Relaxed point defects in In2ZnSnP4 (I-4)

Each is one defect in a periodic cell, named by the atoms that it adds and removes. Nearby atoms may have rearranged, and its site needn't be the most stable one. Unless it was free, the lattice is the bulk crystal's, which may come from another functional.

One Zn vacancy (In16P32Sn8Zn7), relaxed in r2SCAN:
63
Lattice="-11.5706 0 0 0 -11.5706 0 17.3559 17.3559 11.5349" pbc="T T T"
Sn -8.711 -8.719 0.028
Sn -2.859 -8.631 0.03
In -5.795 -5.785 0.008
In -0.041 -5.837 0.048
Sn -8.689 -2.899 0.007
Sn -2.882 -2.881 0.008
In -5.776 0.007 0.007
In 0.042 0.059 0.049
P -7.189 -7.323 1.505
P -4.385 -4.256 1.51
P 1.38 -4.264 1.511
P -7.185 -1.524 1.509
P -1.38 -1.514 1.509
P -4.383 1.543 1.505
P -1.291 -7.44 1.59
P 1.293 1.662 1.592
In -2.837 -5.835 2.847
In 2.838 0.054 2.846
In 2.841 -5.837 2.921
Zn -5.785 -2.889 2.884
Zn 0 -2.888 2.888
In -2.84 0.058 2.922
Zn -5.785 2.896 2.88
P -1.236 1.605 4.176
P 1.235 4.187 4.177
P -1.352 -4.293 4.262
P 4.418 -4.289 4.258
P -4.419 -1.49 4.258
P 1.352 -1.486 4.263
P 4.411 1.513 4.257
P -4.411 4.277 4.257
Sn -0.045 0.038 5.738
In -2.839 2.854 5.719
In 2.837 2.935 5.719
Sn 0.044 5.754 5.738
In -2.889 -2.9 5.759
In 2.888 -2.88 5.76
Sn 5.777 0.013 5.761
Sn 5.793 5.779 5.76
P 1.502 1.359 7.257
P 7.298 1.366 7.262
P 4.272 4.425 7.262
P 10.068 4.431 7.256
P 1.511 7.15 7.273
P 7.29 7.141 7.274
P 4.28 10.22 7.274
P 10.059 10.212 7.272
In 11.57 2.897 8.639
In 5.785 2.896 8.651
Zn 2.904 5.797 8.651
Zn 8.687 5.776 8.651
In 5.786 8.682 8.663
In 11.571 8.681 8.651
Zn 2.884 11.584 8.652
Zn 8.668 11.566 8.65
P 7.315 4.409 10.04
P 13.109 4.4 10.029
P 4.25 7.179 10.046
P 10.039 7.17 10.029
P 7.322 10.184 10.046
P 13.101 10.192 10.03
P 4.256 12.954 10.04
P 10.032 12.962 10.028
